Relaxed surfaces of Ba3Fe2WO9 (P63mc)

Miller indices refer to the conventional cell with roughly a = 5.9 Å, c = 14.4 Å. A slab's termination, or an adsorbate's site, needn't be the most stable one. Unless it was free, the lattice is the bulk crystal's, which may come from another functional.

A (10-10) slab (12 Ba, 8 Fe, 36 O and 4 W atoms), relaxed in r2SCAN with the first 36 atoms held:
60
Lattice="5.7713 0 0 0 14.1337 0 0 0 27.4622" pbc="T T F"
O 0 14.013 11.077
Fe 2.886 3.34 11.232
Ba 2.886 7.03 11.232
Fe 2.886 10.407 11.232
Ba 2.886 14.097 11.232
O 0 6.946 11.387
O 1.393 4.696 12.094
O 4.379 4.696 12.094
O 1.455 9.42 12.058
O 4.317 9.42 12.058
Ba 0 2.066 12.898
O 2.886 2.353 12.884
W 0 5.713 12.898
Fe 0 8.531 12.898
Ba 0 11.818 12.898
O 2.886 11.762 12.956
O 1.309 6.946 13.654
O 4.462 6.946 13.654
O 1.577 14.013 13.808
O 4.195 14.013 13.808
O 0 4.696 14.506
Fe 2.886 1.464 14.564
Ba 2.886 4.751 14.564
Ba 2.886 9.132 14.564
O 0 9.42 14.578
W 2.886 12.78 14.564
O 1.431 2.353 15.404
O 4.34 2.353 15.404
O 1.493 11.762 15.368
O 4.278 11.762 15.368
O 2.886 14.013 16.076
Fe 0 3.34 16.23
Ba 0 7.03 16.23
Fe 0 10.407 16.23
Ba 0 14.097 16.23
O 2.886 6.946 16.385
O 0 11.486 8.07
Ba 2.886 11.721 8.135
O 1.322 13.896 8.802
O 4.449 13.896 8.802
W 0 12.764 9.418
O 2.886 9.397 9.582
Fe 0 1.415 9.847
Ba 0 9.355 9.767
O 1.461 2.369 10.419
O 4.31 2.369 10.419
O 1.389 11.73 10.402
O 4.382 11.73 10.402
O 1.424 9.435 17.044
O 4.347 9.435 17.044
O 1.496 4.663 17.06
O 4.275 4.663 17.06
Fe 2.886 8.481 17.615
Ba 2.886 2.288 17.695
O 0 2.33 17.88
W 2.886 5.697 18.045
O 1.564 6.829 18.66
O 4.208 6.829 18.66
Ba 0 4.654 19.327
O 2.886 4.419 19.392

A (10-10) slab (12 Ba, 8 Fe, 36 O and 4 W atoms), relaxed in r2SCAN with the first 43 atoms held:
60
Lattice="5.7713 0 0 0 14.1337 0 0 0 27.4622" pbc="T T F"
O 0 11.486 6.82
Ba 2.886 11.721 6.885
O 1.322 13.896 7.552
O 4.449 13.896 7.552
W 0 12.764 8.168
O 2.886 9.397 8.332
Ba 0 9.355 8.517
Fe 0 1.415 8.597
O 1.461 2.369 9.169
O 4.31 2.369 9.169
O 1.389 11.73 9.152
O 4.382 11.73 9.152
O 0 14.013 9.827
Fe 2.886 3.34 9.982
Ba 2.886 7.03 9.982
Fe 2.886 10.407 9.982
Ba 2.886 14.097 9.982
O 0 6.946 10.137
O 1.393 4.696 10.844
O 4.379 4.696 10.844
O 1.455 9.42 10.808
O 4.317 9.42 10.808
Ba 0 2.066 11.648
O 2.886 2.353 11.634
W 0 5.713 11.648
Fe 0 8.531 11.648
Ba 0 11.818 11.648
O 2.886 11.762 11.706
O 1.309 6.946 12.404
O 4.462 6.946 12.404
O 1.577 14.013 12.558
O 4.195 14.013 12.558
Fe 2.886 1.464 13.314
O 0 4.696 13.256
Ba 2.886 4.751 13.314
Ba 2.886 9.132 13.314
O 0 9.42 13.328
W 2.886 12.78 13.314
O 1.493 11.762 14.118
O 4.278 11.762 14.118
O 1.431 2.353 14.154
O 4.34 2.353 14.154
O 2.886 14.013 14.826
Ba 0 14.115 14.837
Fe 0 10.35 14.918
Fe 0 3.383 15.019
Ba 0 7.028 15.053
O 2.886 7.034 15.158
O 1.5 4.7 15.799
O 4.271 4.7 15.799
O 1.419 9.446 15.793
O 4.353 9.446 15.793
Ba 2.886 2.288 16.44
Fe 2.886 8.531 16.382
O 0 2.4 16.659
W 2.886 5.725 16.805
O 1.557 6.833 17.437
O 4.215 6.833 17.437
O 2.886 4.433 18.136
Ba 0 4.662 18.106

A (10-10) slab with H added as an adsorbate (12 Ba, 8 Fe, 1 H, 36 O and 4 W atoms, net moment 0.9 μB), relaxed in r2SCAN with the first 43 atoms held:
61
Lattice="5.7713 0 0 0 14.1337 0 0 0 27.4622" pbc="T T F"
O 0 11.486 6.82
Ba 2.886 11.721 6.885
O 1.322 13.896 7.552
O 4.449 13.896 7.552
W 0 12.764 8.168
O 2.886 9.397 8.332
Ba 0 9.355 8.517
Fe 0 1.415 8.597
O 1.461 2.369 9.169
O 4.31 2.369 9.169
O 1.389 11.73 9.152
O 4.382 11.73 9.152
O 0 14.013 9.827
Fe 2.886 3.34 9.982
Ba 2.886 7.03 9.982
Fe 2.886 10.407 9.982
Ba 2.886 14.097 9.982
O 0 6.946 10.137
O 1.393 4.696 10.844
O 4.379 4.696 10.844
O 1.455 9.42 10.808
O 4.317 9.42 10.808
Ba 0 2.066 11.648
O 2.886 2.353 11.634
W 0 5.713 11.648
Fe 0 8.531 11.648
Ba 0 11.818 11.648
O 2.886 11.762 11.706
O 1.309 6.946 12.404
O 4.462 6.946 12.404
O 1.577 14.013 12.558
O 4.195 14.013 12.558
Fe 2.886 1.464 13.314
O 0 4.696 13.256
Ba 2.886 4.751 13.314
Ba 2.886 9.132 13.314
O 0 9.42 13.328
W 2.886 12.78 13.314
O 1.493 11.762 14.118
O 4.278 11.762 14.118
O 1.431 2.353 14.154
O 4.34 2.353 14.154
O 2.886 14.013 14.826
Fe 5.714 10.513 14.818
Ba 0.003 0.086 14.879
Fe 5.755 3.425 15.04
Ba 5.756 6.99 15.004
O 2.835 7.033 15.145
O 1.501 4.693 15.754
O 4.302 4.74 15.79
O 4.546 9.554 15.856
O 1.425 9.6 16.1
Ba 2.873 2.38 16.45
Fe 3.103 8.611 16.455
O 5.765 2.383 16.647
W 2.811 5.835 16.765
H 0.78 9.335 16.772
O 4.137 6.953 17.414
O 1.398 6.76 17.45
O 2.907 4.506 18.083
Ba 5.694 4.685 18.096

A (10-10) slab with H added as an adsorbate (12 Ba, 8 Fe, 1 H, 36 O and 4 W atoms, net moment 1 μB), relaxed in r2SCAN with the first 43 atoms held:
61
Lattice="5.7713 0 0 0 14.1337 0 0 0 27.4622" pbc="T T F"
O 0 11.486 6.82
Ba 2.886 11.721 6.885
O 1.322 13.896 7.552
O 4.449 13.896 7.552
W 0 12.764 8.168
O 2.886 9.397 8.332
Ba 0 9.355 8.517
Fe 0 1.415 8.597
O 1.461 2.369 9.169
O 4.31 2.369 9.169
O 1.389 11.73 9.152
O 4.382 11.73 9.152
O 0 14.013 9.827
Fe 2.886 3.34 9.982
Ba 2.886 7.03 9.982
Fe 2.886 10.407 9.982
Ba 2.886 14.097 9.982
O 0 6.946 10.137
O 1.393 4.696 10.844
O 4.379 4.696 10.844
O 1.455 9.42 10.808
O 4.317 9.42 10.808
Ba 0 2.066 11.648
O 2.886 2.353 11.634
W 0 5.713 11.648
Fe 0 8.531 11.648
Ba 0 11.818 11.648
O 2.886 11.762 11.706
O 1.309 6.946 12.404
O 4.462 6.946 12.404
O 1.577 14.013 12.558
O 4.195 14.013 12.558
Fe 2.886 1.464 13.314
O 0 4.696 13.256
Ba 2.886 4.751 13.314
Ba 2.886 9.132 13.314
O 0 9.42 13.328
W 2.886 12.78 13.314
O 1.493 11.762 14.118
O 4.278 11.762 14.118
O 1.431 2.353 14.154
O 4.34 2.353 14.154
O 2.886 14.013 14.826
Ba 0.008 0.075 14.87
Fe 5.594 10.432 14.867
Fe 0.001 3.413 15.042
Ba 0.01 7.006 15.015
O 2.918 6.971 15.089
O 1.471 4.732 15.795
O 4.285 4.679 15.771
O 4.37 9.431 15.799
H 2.014 10.612 15.788
O 1.471 9.825 15.95
Ba 2.887 2.373 16.461
Fe 2.935 8.495 16.514
O 0.011 2.375 16.65
W 2.925 5.825 16.729
O 4.334 6.791 17.413
O 1.629 6.997 17.377
O 2.848 4.524 18.082
Ba 0.042 4.715 18.093

A (10-10) slab (12 Ba, 8 Fe, 36 O and 4 W atoms), relaxed in r2SCAN with the first 43 atoms held:
60
Lattice="5.7713 0 0 0 14.1337 0 0 0 27.4622" pbc="T T F"
O 0 11.486 6.82
Ba 2.886 11.721 6.885
O 1.322 13.896 7.552
O 4.449 13.896 7.552
W 0 12.764 8.168
O 2.886 9.397 8.332
Ba 0 9.355 8.517
Fe 0 1.415 8.597
O 1.461 2.369 9.169
O 4.31 2.369 9.169
O 1.389 11.73 9.152
O 4.382 11.73 9.152
O 0 14.013 9.827
Fe 2.886 3.34 9.982
Ba 2.886 7.03 9.982
Fe 2.886 10.407 9.982
Ba 2.886 14.097 9.982
O 0 6.946 10.137
O 1.393 4.696 10.844
O 4.379 4.696 10.844
O 1.455 9.42 10.808
O 4.317 9.42 10.808
Ba 0 2.066 11.648
O 2.886 2.353 11.634
W 0 5.713 11.648
Fe 0 8.531 11.648
Ba 0 11.818 11.648
O 2.886 11.762 11.706
O 1.309 6.946 12.404
O 4.462 6.946 12.404
O 1.577 14.013 12.558
O 4.195 14.013 12.558
Fe 2.886 1.464 13.314
O 0 4.696 13.256
Ba 2.886 4.751 13.314
Ba 2.886 9.132 13.314
O 0 9.42 13.328
W 2.886 12.78 13.314
O 1.493 11.762 14.118
O 4.278 11.762 14.118
O 1.431 2.353 14.154
O 4.34 2.353 14.154
O 2.886 14.013 14.826
Ba 5.764 14.108 14.841
Fe 0.072 10.348 14.916
Fe 0.002 3.378 15.016
Ba 5.732 7.011 15.071
O 2.755 7.006 15.198
O 1.553 4.593 15.74
O 4.403 9.444 15.731
O 1.456 9.449 15.84
O 4.301 4.788 15.916
Ba 2.871 2.277 16.426
Fe 2.969 8.563 16.392
O 5.755 2.339 16.637
W 2.729 5.722 16.84
O 1.188 6.475 17.469
O 3.777 7.118 17.512
O 2.902 4.421 18.159
Ba 5.648 4.447 18.167

A (10-10) slab (12 Ba, 8 Fe, 36 O and 4 W atoms), relaxed in HSE06+D4 with the first 43 atoms held:
60
Lattice="5.7713 0 0 0 14.1337 0 0 0 27.4622" pbc="T T F"
O 0 11.486 6.82
Ba 2.886 11.721 6.885
O 1.322 13.896 7.552
O 4.449 13.896 7.552
W 0 12.764 8.168
O 2.886 9.397 8.332
Ba 0 9.355 8.517
Fe 0 1.415 8.597
O 1.461 2.369 9.169
O 4.31 2.369 9.169
O 1.389 11.73 9.152
O 4.382 11.73 9.152
O 0 14.013 9.827
Fe 2.886 3.34 9.982
Ba 2.886 7.03 9.982
Fe 2.886 10.407 9.982
Ba 2.886 14.097 9.982
O 0 6.946 10.137
O 1.393 4.696 10.844
O 4.379 4.696 10.844
O 1.455 9.42 10.808
O 4.317 9.42 10.808
Ba 0 2.066 11.648
O 2.886 2.353 11.634
W 0 5.713 11.648
Fe 0 8.531 11.648
Ba 0 11.818 11.648
O 2.886 11.762 11.706
O 1.309 6.946 12.404
O 4.462 6.946 12.404
O 1.577 14.013 12.558
O 4.195 14.013 12.558
Fe 2.886 1.464 13.314
O 0 4.696 13.256
Ba 2.886 4.751 13.314
Ba 2.886 9.132 13.314
O 0 9.42 13.328
W 2.886 12.78 13.314
O 1.493 11.762 14.118
O 4.278 11.762 14.118
O 1.431 2.353 14.154
O 4.34 2.353 14.154
O 2.886 14.013 14.826
Ba 5.763 14.129 14.814
Fe 0.065 10.346 14.907
Fe 0.002 3.394 14.997
Ba 5.734 7.02 15.047
O 2.747 7.005 15.184
O 1.566 4.591 15.701
O 4.398 9.424 15.708
O 1.448 9.445 15.829
O 4.303 4.81 15.883
Ba 2.868 2.289 16.399
Fe 2.962 8.557 16.376
O 5.746 2.371 16.621
W 2.721 5.721 16.801
O 1.178 6.45 17.421
O 3.74 7.113 17.501
O 2.908 4.424 18.105
Ba 5.632 4.451 18.125

A (10-10) slab with H added as an adsorbate (12 Ba, 8 Fe, 1 H, 36 O and 4 W atoms, net moment 1 μB), relaxed in HSE06+D4 with the first 43 atoms held:
61
Lattice="5.7713 0 0 0 14.1337 0 0 0 27.4622" pbc="T T F"
O 0 11.486 6.82
Ba 2.886 11.721 6.885
O 1.322 13.896 7.552
O 4.449 13.896 7.552
W 0 12.764 8.168
O 2.886 9.397 8.332
Ba 0 9.355 8.517
Fe 0 1.415 8.597
O 1.461 2.369 9.169
O 4.31 2.369 9.169
O 1.389 11.73 9.152
O 4.382 11.73 9.152
O 0 14.013 9.827
Fe 2.886 3.34 9.982
Ba 2.886 7.03 9.982
Fe 2.886 10.407 9.982
Ba 2.886 14.097 9.982
O 0 6.946 10.137
O 1.393 4.696 10.844
O 4.379 4.696 10.844
O 1.455 9.42 10.808
O 4.317 9.42 10.808
Ba 0 2.066 11.648
O 2.886 2.353 11.634
W 0 5.713 11.648
Fe 0 8.531 11.648
Ba 0 11.818 11.648
O 2.886 11.762 11.706
O 1.309 6.946 12.404
O 4.462 6.946 12.404
O 1.577 14.013 12.558
O 4.195 14.013 12.558
Fe 2.886 1.464 13.314
O 0 4.696 13.256
Ba 2.886 4.751 13.314
Ba 2.886 9.132 13.314
O 0 9.42 13.328
W 2.886 12.78 13.314
O 1.493 11.762 14.118
O 4.278 11.762 14.118
O 1.431 2.353 14.154
O 4.34 2.353 14.154
O 2.886 14.013 14.826
Fe 5.7 10.501 14.819
Ba 0.002 0.106 14.86
Fe 5.755 3.433 15.021
Ba 5.738 6.995 14.987
O 2.812 7.019 15.118
O 1.488 4.699 15.725
O 4.285 4.747 15.746
O 4.501 9.545 15.807
O 1.349 9.618 16.114
Ba 2.866 2.398 16.426
Fe 3.039 8.62 16.456
O 5.759 2.412 16.629
W 2.808 5.834 16.718
H 0.686 9.324 16.75
O 1.413 6.763 17.413
O 4.136 6.917 17.379
O 2.898 4.505 18.024
Ba 5.686 4.702 18.043
